Relaxed surfaces of AcRh2Sn2 (P4/nmm)

Miller indices refer to the conventional cell with roughly a = 4.6 Å, c = 10.8 Å. A slab's termination, or an adsorbate's site, needn't be the most stable one. Unless it was free, the lattice is the bulk crystal's, which may come from another functional.

A (100) slab (6 Ac, 12 Rh and 12 Sn atoms), relaxed in r2SCAN:
30
Lattice="4.5832 0 0 0 10.7863 0 0 0 27.2581" pbc="T T F"
Sn 1.146 5.519 7.721
Sn 3.437 9.646 7.72
Rh 3.437 6.935 7.927
Ac 3.437 2.435 8.13
Rh 1.146 10.777 8.309
Rh 1.146 3.98 9.972
Ac 1.146 8.215 10.001
Sn 3.437 5.417 10.086
Rh 3.437 0.059 10.262
Sn 1.146 1.383 10.446
Sn 1.146 5.363 12.365
Rh 3.437 6.707 12.467
Sn 3.437 9.383 12.465
Ac 3.437 2.748 12.593
Rh 1.146 10.719 12.59
Rh 3.437 0.068 14.668
Ac 1.146 8.039 14.665
Sn 1.146 1.404 14.793
Rh 1.146 4.079 14.791
Sn 3.437 5.423 14.893
Sn 3.437 9.404 16.812
Rh 1.146 10.727 16.996
Sn 1.146 5.369 17.173
Ac 3.437 2.571 17.257
Rh 3.437 6.806 17.286
Rh 3.437 0.01 18.95
Ac 1.146 8.352 19.128
Rh 1.146 3.851 19.331
Sn 1.146 1.14 19.538
Sn 3.437 5.268 19.537

A (101) slab (6 Ac, 12 Rh and 12 Sn atoms), relaxed in r2SCAN:
30
Lattice="4.5832 0 0 0 11.7197 0 0 0 28.4324" pbc="T T F"
Ac 3.437 6.495 8.328
Sn 3.437 2.875 8.86
Rh 1.146 4.198 9.329
Sn 3.437 9.869 9.288
Rh 1.146 8.507 9.356
Rh 3.437 0.62 10.396
Sn 1.146 1.884 10.849
Sn 1.146 6.371 10.789
Rh 3.437 7.681 11.124
Ac 1.146 10.161 11.942
Ac 3.437 4.249 12.183
Sn 3.437 0.862 13.116
Rh 1.146 6.836 13.312
Rh 1.146 2.172 13.56
Sn 3.437 8.107 13.734
Sn 1.146 4.578 14.698
Rh 3.437 10.513 14.872
Rh 3.437 5.849 15.12
Sn 1.146 0.103 15.316
Ac 1.146 8.436 16.249
Ac 3.437 2.524 16.491
Rh 1.146 5.004 17.308
Sn 3.437 6.314 17.643
Sn 3.437 10.801 17.584
Rh 1.146 0.346 18.036
Sn 1.146 2.816 19.145
Rh 3.437 4.178 19.076
Rh 3.437 8.487 19.103
Sn 1.146 9.811 19.573
Ac 1.146 6.19 20.104

A (001) slab (4 Ac, 8 Rh and 8 Sn atoms), relaxed in r2SCAN with the first 6 atoms held:
20
Lattice="4.5832 0 0 0 9.1665 0 0 0 26.5863" pbc="T T F"
Sn 1.146 3.437 11.914
Sn 1.146 8.021 11.914
Ac 3.437 1.146 13.236
Ac 3.437 5.729 13.236
Rh 1.146 3.437 14.552
Rh 1.146 8.021 14.552
Ac 1.146 3.437 8.41
Sn 3.437 0.988 9.156
Sn 3.437 5.886 9.156
Rh 1.146 1.158 10.511
Rh 3.437 3.437 10.473
Rh 1.146 5.717 10.511
Rh 3.437 8.021 10.616
Sn 3.437 8.021 15.818
Sn 1.146 1.233 16
Sn 1.146 5.642 16
Sn 3.437 3.437 16.246
Rh 3.437 0.954 17.33
Rh 3.437 5.921 17.33
Ac 1.146 8.021 18.365

A (103) slab (8 Ac, 16 Rh and 16 Sn atoms), relaxed in r2SCAN:
40
Lattice="4.5832 0 0 0 17.4757 0 0 0 25.701" pbc="T T F"
Sn 3.437 6.085 7.903
Sn 1.146 12.043 8.22
Rh 3.437 3.439 8.381
Rh 1.146 14.59 8.357
Ac 1.146 0.82 8.789
Ac 3.437 9.479 8.753
Sn 3.437 15.63 8.774
Rh 1.146 6.97 8.922
Sn 1.146 4.306 9.292
Rh 3.437 12.861 9.288
Rh 1.146 11.07 10.718
Sn 3.437 2.494 10.818
Rh 3.437 17.289 10.965
Sn 1.146 8.462 11.091
Ac 1.146 14.639 11.25
Ac 3.437 5.9 11.557
Sn 3.437 11.968 11.733
Rh 1.146 3.337 11.856
Rh 3.437 9.32 12.116
Sn 1.146 0.643 12.22
Sn 3.437 16.278 13.481
Rh 1.146 7.601 13.585
Rh 3.437 13.584 13.845
Sn 1.146 4.953 13.968
Ac 1.146 11.021 14.144
Ac 3.437 2.282 14.451
Sn 3.437 8.459 14.61
Rh 1.146 17.107 14.736
Sn 1.146 14.427 14.883
Rh 3.437 5.851 14.983
Rh 1.146 4.06 16.413
Sn 3.437 12.615 16.409
Rh 3.437 9.951 16.779
Sn 1.146 1.291 16.927
Ac 1.146 7.442 16.948
Ac 3.437 16.101 16.912
Rh 3.437 2.331 17.344
Rh 1.146 13.482 17.32
Sn 3.437 4.878 17.481
Sn 1.146 10.836 17.798

A (112) slab (8 Ac, 16 Rh and 16 Sn atoms), relaxed in r2SCAN with the first 20 atoms held:
40
Lattice="6.4817 0 0 0 12.584 0 0 0 25.5253" pbc="T T F"
Rh 3.241 3.327 10.711
Sn 3.241 9.564 10.678
Sn 1.62 1.284 11.374
Sn 4.861 1.284 11.374
Ac 0 4.455 11.388
Rh 1.62 7.576 11.374
Rh 4.861 7.576 11.374
Ac 0 10.698 11.359
Rh 3.241 11.826 12.037
Sn 3.241 5.588 12.07
Rh 0 1.657 13.488
Sn 0 7.895 13.456
Ac 3.241 9.028 14.137
Ac 3.241 2.785 14.166
Rh 1.62 5.907 14.152
Rh 4.861 5.907 14.152
Sn 1.62 12.199 14.152
Sn 4.861 12.199 14.152
Sn 0 3.919 14.847
Rh 0 10.156 14.815
Sn 0 11.317 7.902
Sn 1.739 2.931 8.464
Sn 4.743 2.931 8.464
Rh 0 4.849 8.521
Ac 3.241 6.43 8.666
Ac 3.241 12.302 8.668
Rh 1.488 9.387 8.815
Rh 4.994 9.387 8.815
Rh 0 1.028 9.196
Sn 0 7.316 9.266
Sn 3.241 6.167 16.26
Rh 3.241 12.455 16.329
Rh 1.753 4.096 16.71
Rh 4.729 4.096 16.71
Ac 0 1.181 16.858
Ac 0 7.053 16.859
Rh 3.241 8.634 17.004
Sn 1.502 10.552 17.062
Sn 4.98 10.552 17.062
Sn 3.241 2.166 17.623

A (201) slab (10 Ac, 20 Rh and 20 Sn atoms), relaxed in r2SCAN:
50
Lattice="4.5832 0 0 0 22.0542 0 0 0 27.0079" pbc="T T F"
Sn 3.437 5.145 7.931
Rh 1.146 6.536 8.347
Sn 1.146 9.244 8.611
Ac 3.437 19.12 8.8
Sn 3.437 0.555 9.107
Rh 3.437 10.219 9.401
Rh 1.146 21.297 9.408
Ac 1.146 12.72 9.717
Rh 3.437 3.197 9.802
Sn 3.437 15.634 9.888
Sn 1.146 4.587 10.092
Rh 1.146 17 10.279
Ac 3.437 7.392 10.596
Sn 1.146 19.476 11.214
Rh 1.146 9.906 11.333
Rh 3.437 20.83 11.317
Ac 1.146 1.382 11.672
Sn 3.437 11.215 11.749
Rh 3.437 13.85 11.994
Sn 3.437 4.112 12.327
Sn 1.146 15.16 12.323
Rh 1.146 5.39 12.679
Ac 3.437 17.662 12.905
Sn 1.146 7.982 13.194
Rh 3.437 9.255 13.438
Rh 1.146 20.493 13.57
Sn 3.437 21.766 13.814
Ac 1.146 12.086 14.103
Rh 3.437 2.303 14.329
Sn 1.146 3.581 14.681
Sn 3.437 14.587 14.685
Rh 1.146 15.898 15.013
Ac 3.437 6.311 15.336
Sn 1.146 18.532 15.258
Rh 1.146 8.918 15.691
Rh 3.437 19.841 15.675
Sn 3.437 10.272 15.794
Ac 1.146 0.301 16.412
Rh 3.437 12.747 16.729
Sn 3.437 3.107 16.916
Sn 1.146 14.114 17.12
Rh 1.146 4.497 17.206
Ac 3.437 17.027 17.291
Rh 3.437 8.451 17.6
Rh 1.146 19.528 17.607
Sn 1.146 7.138 17.901
Ac 1.146 10.628 18.208
Sn 3.437 20.504 18.397
Rh 3.437 1.157 18.661
Sn 1.146 2.549 19.077

A (104) slab (10 Ac, 20 Rh and 20 Sn atoms), relaxed in r2SCAN with the first 15 atoms held:
50
Lattice="4.5832 0 0 0 21.2707 0 0 0 27.4732" pbc="T T F"
Rh 3.437 12.428 12.548
Rh 3.437 4.482 12.601
Sn 3.437 7.14 12.599
Ac 1.146 9.785 12.576
Sn 3.437 15.118 12.601
Rh 1.146 2.507 13.763
Sn 1.146 13.142 13.763
Rh 1.146 15.832 13.815
Ac 3.437 18.475 13.787
Sn 1.146 21.12 13.765
Rh 3.437 0.532 14.925
Sn 3.437 3.189 14.923
Ac 1.146 5.835 14.9
Rh 3.437 8.478 14.872
Sn 3.437 11.167 14.925
Sn 3.437 1.961 7.935
Rh 3.437 20.638 8.109
Rh 1.146 2.656 9.073
Sn 1.146 7.678 9.097
Sn 1.146 21.197 9.164
Ac 3.437 5.123 9.313
Rh 1.146 10.156 9.638
Sn 3.437 11.102 10.203
Sn 3.437 19.017 10.164
Rh 3.437 8.319 10.285
Rh 3.437 16.332 10.318
Ac 1.146 13.742 10.383
Sn 1.146 17.109 11.368
Ac 3.437 1.126 11.496
Sn 1.146 3.74 11.468
Rh 1.146 6.374 11.459
Rh 1.146 19.793 11.454
Sn 1.146 9.157 16.043
Sn 1.146 17.217 16.056
Rh 1.146 19.92 16.147
Rh 1.146 11.851 16.181
Ac 3.437 14.476 16.205
Ac 1.146 2.038 17.115
Rh 3.437 18.006 17.244
Rh 3.437 4.45 17.262
Sn 3.437 7.146 17.314
Sn 3.437 20.692 17.324
Rh 1.146 7.912 18.323
Ac 3.437 10.499 18.285
Rh 1.146 16.008 18.393
Sn 1.146 5.231 18.463
Sn 1.146 13.142 18.563
Rh 3.437 14.125 19.081
Ac 1.146 18.967 19.15
Sn 3.437 16.595 19.617
